Crystal record: Co5Zn3 (Cmmm)

Co5Zn3 was modelled from Pt5Zn3 (Cmmm; itself a constructed crystal) by replacing Pt by Co.

How was it computed?
Structure relaxed by PBEsol in the program VASP. Relaxed separately: the machine-learned potential MACE-MPA-0.

Computing times, on virtual CPUs of a shared AMD EPYC server
Method | k-points | One run
PBEsol (VASP) | 7×7×10 | not given
MACE-MPA-0 | n/a | 1.2 s on 1 CPU
PBEsol+DMFT (w2dynamics) | 10×8×8 | 9.3 min on 16 CPUs
One run is the wall time to compute the 8-atom cell from scratch, at fixed geometry with those k-points, plus any analysis of its bands, orbitals and charges, which differs between methods. DMFT's k-points and times are for primitive cells, which can have fewer atoms, and one run covers its bands and all the iterations of its loop.

The density of states is a broadened average over interpolated bands, and can be 20% or more from the value at the Fermi level itself. Bulk Co5Zn3 was computed with parallel spins. At its relaxed geometry under PBEsol, one antiparallel start ends about 35 meV per magnetic atom higher, and no other order was tried.

What does the calculation predict?
Formation energy (eV/atom): PBEsol gives 0.049, MACE-MPA-0 gives 0.052
Spin moment per atom (μB): PBEsol gives 0.83
Volume per atom (Å³): PBEsol gives 11.26, MACE-MPA-0 gives 11.89
Bulk modulus (GPa): MACE-MPA-0 gives 162
Density of states at E_F (states/eV per atom): PBEsol gives 1.36

It has no band gap in PBEsol, and the states at the Fermi level are mainly Co d. r2SCAN in the program VASP has no result, as it relaxes the crystal to another structure. Dynamical mean-field theory (PBEsol+DMFT in w2dynamics; U = 7.3 eV and J = 0.88 eV on Co d) describes the paramagnet at 600 K. Such results depend on U and J. The paramagnet is a metal whose quasiparticles are damped, so its mass enhancement is rough. It has a mass enhancement of 2.9 and unscreened d moments of up to 1.1 μB.

What is known of its stability?
At 0 K, MACE-MPA-0 finds it unstable, with imaginary vibration in a supercell of 64 atoms (down to 62i cm⁻¹). In PBEsol it is unstable against its elements.

Where are the atoms?
The crystal is orthorhombic (Cmmm). Its primitive cell in extended XYZ format, in Å:
8
Lattice="0 -3.6033 -3.5065 0 3.6033 -3.5065 3.5656 0 0" pbc="T T T"
Zn 0 0 -3.506
Zn 1.783 -1.821 -3.506
Zn 1.783 1.821 -3.506
Co 0 0 0
Co 0 1.802 -1.753
Co 0 -1.802 -1.753
Co 1.783 0 -1.706
Co 1.783 0 -5.307